Relaxed structures: Rh(111) on CdF2(110) (fluorite structure)

The metal film is strained to fit the substrate, and the learned potential PET-MAD placed it. DFT then relaxed the substrate's upper half and the film's two nearest planes, with the rest of the film rigid.

The substrate's slab alone (25 Cd and 50 F atoms), relaxed in r2SCAN+rVV10:
75
Lattice="0 5.3644 0 -18.9661 0 0 0 0 27.5183" pbc="T T F"
F -17.07 1.272 5.5
F -13.277 1.272 5.5
F -9.484 1.272 5.5
F -5.691 1.272 5.5
F -1.897 1.272 5.5
F -17.07 4.088 5.5
F -13.277 4.088 5.5
F -9.483 4.088 5.5
F -5.69 4.088 5.5
F -1.897 4.088 5.5
Cd -15.174 5.362 5.671
Cd -11.38 5.362 5.671
Cd -7.587 5.362 5.671
Cd -3.794 5.362 5.671
Cd -0.001 5.362 5.671
Cd -17.07 2.681 7.365
Cd -13.277 2.681 7.365
Cd -9.483 2.681 7.365
Cd -5.69 2.681 7.365
Cd -1.897 2.681 7.365
F -15.173 1.361 7.457
F -11.38 1.361 7.457
F -7.587 1.361 7.457
F -3.794 1.361 7.457
F -0.001 1.361 7.457
F -15.173 4 7.457
F -11.38 4 7.457
F -7.587 4 7.457
F -3.793 4 7.457
F 0 4 7.457
Cd -15.173 0 9.329
Cd -11.38 0 9.329
Cd -7.586 0 9.329
Cd -3.793 0 9.329
Cd 0 0 9.329
F -17.07 1.341 9.329
F -13.276 1.341 9.329
F -9.483 1.341 9.329
F -5.69 1.341 9.329
F -1.897 1.341 9.329
F -17.07 4.023 9.329
F -13.276 4.023 9.329
F -9.483 4.023 9.329
F -5.69 4.023 9.329
F -1.897 4.023 9.329
F -15.173 1.361 11.2
F -11.38 1.361 11.2
F -7.587 1.361 11.2
F -3.793 1.361 11.2
F 0 1.361 11.2
F -15.173 4.001 11.2
F -11.38 4.001 11.2
F -7.587 4.001 11.2
F -3.794 4.001 11.2
F -0.001 4.001 11.2
Cd -17.07 2.681 11.293
Cd -13.277 2.681 11.293
Cd -9.483 2.681 11.293
Cd -5.69 2.681 11.293
Cd -1.897 2.681 11.293
Cd -15.173 5.363 12.985
Cd -11.38 5.363 12.985
Cd -7.587 5.363 12.985
Cd -3.794 5.363 12.985
Cd -0.001 5.363 12.985
F -17.07 1.273 13.156
F -13.276 1.273 13.156
F -9.483 1.273 13.156
F -5.69 1.273 13.156
F -1.897 1.273 13.156
F -17.07 4.09 13.156
F -13.277 4.09 13.156
F -9.484 4.09 13.156
F -5.691 4.09 13.156
F -1.898 4.09 13.156

The strained film alone (64 Rh atoms), relaxed in r2SCAN+rVV10:
64
Lattice="0 5.3644 0 -18.9661 0 0 0 0 27.5183" pbc="T T F"
Rh -15.622 0.576 15.49
Rh -10.88 0.576 15.49
Rh -6.138 0.576 15.49
Rh -1.397 0.576 15.49
Rh -17.992 1.917 15.49
Rh -13.251 1.917 15.49
Rh -8.509 1.917 15.49
Rh -3.768 1.917 15.49
Rh -15.622 3.258 15.49
Rh -10.88 3.258 15.49
Rh -6.138 3.258 15.49
Rh -1.397 3.258 15.49
Rh -17.992 4.599 15.49
Rh -13.251 4.599 15.49
Rh -8.509 4.599 15.49
Rh -3.768 4.599 15.49
Rh -18.799 0.576 17.628
Rh -14.058 0.576 17.628
Rh -9.316 0.576 17.628
Rh -4.575 0.576 17.628
Rh -16.429 1.917 17.628
Rh -11.687 1.917 17.628
Rh -6.946 1.917 17.628
Rh -2.204 1.917 17.628
Rh -18.799 3.258 17.628
Rh -14.058 3.258 17.628
Rh -9.316 3.258 17.628
Rh -4.575 3.258 17.628
Rh -16.429 4.599 17.628
Rh -11.687 4.599 17.628
Rh -6.946 4.599 17.628
Rh -2.204 4.599 17.628
Rh -17.232 0.576 19.773
Rh -12.491 0.576 19.773
Rh -7.749 0.576 19.773
Rh -3.008 0.576 19.773
Rh -14.862 1.917 19.773
Rh -10.12 1.917 19.773
Rh -5.378 1.917 19.773
Rh -0.637 1.917 19.773
Rh -17.232 3.258 19.773
Rh -12.491 3.258 19.773
Rh -7.749 3.258 19.773
Rh -3.008 3.258 19.773
Rh -14.862 4.599 19.773
Rh -10.12 4.599 19.773
Rh -5.378 4.599 19.773
Rh -0.637 4.599 19.773
Rh -15.652 0.576 21.961
Rh -10.91 0.576 21.961
Rh -6.169 0.576 21.961
Rh -1.427 0.576 21.961
Rh -18.023 1.917 21.961
Rh -13.281 1.917 21.961
Rh -8.54 1.917 21.961
Rh -3.798 1.917 21.961
Rh -15.652 3.258 21.961
Rh -10.91 3.258 21.961
Rh -6.169 3.258 21.961
Rh -1.427 3.258 21.961
Rh -18.023 4.599 21.961
Rh -13.281 4.599 21.961
Rh -8.54 4.599 21.961
Rh -3.798 4.599 21.961
